Relaxed structures: F-43m ZnS(110) on I41/a BaAu2O4(112)

3 cells of ZnS(110) on 1 of BaAu2O4(112), with [1-1-2] along [11-1]; the film is strained by +4.3% and −2.3% in the plane and −0.8% along its normal. The learned potential PET-MAD placed the film on the substrate, for up to three pairs of terminations. DFT then relaxed up to 6 Å on each side of the interface, with the rest of the substrate held and the rest of the film rigid, and the same atoms of each slab alone.

The strained slab of F-43m ZnS(110) alone (30 S and 30 Zn atoms), relaxed in r2SCAN+rVV10:
60
Lattice="6.8618 0 0 0 9.0873 0 0 0 30.24" pbc="T T F"
S 3.028 1.846 6.539
S 0.741 4.875 6.539
S 5.316 7.904 6.538
Zn 1.034 2.721 7.1
Zn 5.609 5.75 7.1
Zn 3.321 8.78 7.1
S 6.384 1.816 8.546
Zn 4.124 2.533 8.451
S 4.097 4.846 8.546
Zn 1.837 5.561 8.451
S 1.81 7.874 8.545
Zn 6.411 8.59 8.45
S 2.965 1.824 10.397
Zn 0.71 2.532 10.438
S 0.678 4.852 10.398
Zn 5.284 5.561 10.438
S 5.252 7.882 10.397
Zn 2.997 8.59 10.437
S 6.379 1.816 12.295
Zn 4.126 2.53 12.296
S 4.092 4.845 12.295
Zn 1.838 5.559 12.296
S 1.805 7.874 12.295
Zn 6.413 8.588 12.296
S 2.948 1.816 14.179
Zn 0.695 2.53 14.18
S 0.661 4.845 14.179
Zn 5.269 5.559 14.18
S 5.236 7.874 14.179
Zn 2.982 8.588 14.18
S 6.379 1.816 16.064
Zn 4.126 2.53 16.065
S 4.092 4.845 16.064
Zn 1.838 5.559 16.065
S 1.805 7.874 16.064
Zn 6.413 8.588 16.065
S 2.948 1.816 17.948
Zn 0.695 2.53 17.949
S 0.661 4.845 17.948
Zn 5.269 5.559 17.949
S 5.236 7.874 17.948
Zn 2.982 8.588 17.949
S 6.393 1.82 19.848
Zn 4.139 2.528 19.805
S 4.106 4.849 19.848
Zn 1.851 5.558 19.805
S 1.819 7.878 19.848
Zn 6.426 8.587 19.805
S 2.95 1.814 21.699
S 0.663 4.843 21.699
S 5.238 7.872 21.699
Zn 0.693 2.53 21.791
Zn 5.267 5.559 21.791
Zn 2.98 8.588 21.791
Zn 4.462 2.719 23.14
Zn 2.175 5.748 23.14
Zn 6.75 8.778 23.14
S 6.457 1.845 23.702
S 4.169 4.874 23.702
S 1.882 7.903 23.702
